Relaxed structures from a DFT study of the aqueous cleavage of the Hf-O bond of Hf(OH)2F-OHf(OH)3 (a cluster model of HfO2) by HCl; 3 further explicit waters, its parts already together

They can include metastable forms and fragments. Learned potentials proposed many of the starting structures.

The reactants' complex (1 Cl, 1 F, 12 H, 2 Hf and 9 O atoms, singlet), relaxed in B3LYP-D4 in a continuum of water:
25
pbc="F F F"
O -2.777 -0.55 -1.56
Hf -0.88 -1.172 -1.418
O -1.044 -2.723 -2.626
O 0.295 0.132 -2.395
O -0.738 -0.069 0.429
Hf 0.908 0.736 1.544
O -0.313 2.68 1.366
O 1.923 -1.017 1.304
F 2.4 1.884 2.19
Cl -3.215 1.818 0.711
O 0.371 -2.497 -0.145
O 0.059 0.393 3.306
O 1.597 1.433 -0.512
H -3.094 0.187 -1.002
H -0.974 -3.672 -2.78
H 0.704 -0.043 -3.255
H 0.003 3.322 0.709
H 2.824 -1.033 0.947
H -1.576 0.433 0.584
H 1.041 -2.013 0.451
H -1.28 2.54 1.167
H -0.789 0 3.549
H 0.827 -3.238 -0.575
H 2.55 1.494 -0.683
H 1.179 0.977 -1.305

The products' complex (1 Cl, 1 F, 12 H, 2 Hf and 9 O atoms, singlet), relaxed in B3LYP-D4 in a continuum of water:
25
pbc="F F F"
O -0.787 -1.26 -1.334
Hf -2.278 0.191 -0.477
O -1.015 1.556 -1.331
O -1.611 -0.567 1.311
O -3.54 1.47 0.299
Hf 2.55 0.106 0.543
O 1.031 1.741 0.27
O 3.693 -1.43 1.095
F 3.01 1.239 2.137
Cl 4.257 1.295 -0.849
O -3.568 -0.916 -1.556
O 0.899 -0.863 1.639
O 1.7 -0.653 -1.181
H -0.898 -2.209 -1.172
H -0.678 1.413 -2.228
H -2.032 -0.251 2.124
H 0.246 1.702 -0.37
H 3.725 -2.324 0.729
H -4.155 2.084 0.71
H -4.52 -0.774 -1.461
H 0.838 2.407 0.946
H -0.113 -0.732 1.509
H 1.044 -1.756 1.987
H 0.213 -1.047 -1.265
H 1.989 -0.422 -2.074

An intermediate (1 Cl, 1 F, 12 H, 2 Hf and 9 O atoms, singlet), relaxed in B3LYP-D4 in a continuum of water:
25
pbc="F F F"
O -3.131 -0.93 -0.177
Hf -1.298 -0.947 0.619
O -1.31 0.887 1.523
O -1.667 -2.041 2.264
O -0.3 0.004 -1.062
Hf 1.309 1.442 -1.418
O 2.623 2.935 -1.436
O 2.389 0.175 -0.198
F 1.908 0.587 -3.111
Cl -0.491 2.746 -2.702
O -1.032 -2.867 -0.667
O 0.486 2.388 0.454
O 0.855 -1.448 1.023
H -3.593 -1.568 -0.735
H -1.458 0.989 2.473
H -1.054 -2.418 2.908
H 2.821 3.739 -0.942
H 3.158 0.511 0.286
H -0.879 -0.049 -1.84
H -0.23 -3.392 -0.512
H 1.12 -1.618 1.939
H 0.248 3.327 0.466
H -0.252 1.87 0.929
H 1.547 -0.823 0.596
H -1.77 -3.499 -0.681

A reactant or product on its own (1 Cl, 1 F, 2 H, 1 Hf and 2 O atoms, singlet), relaxed in B3LYP-D4 in a continuum of water:
7
pbc="F F F"
O -0.146 1.712 -0.613
Hf -0.215 0.028 0.376
O 0.79 -1.328 -0.592
F 0.437 0.336 2.189
Cl -2.535 -0.67 0.469
H 0.193 1.877 -1.506
H 1.476 -1.955 -0.323
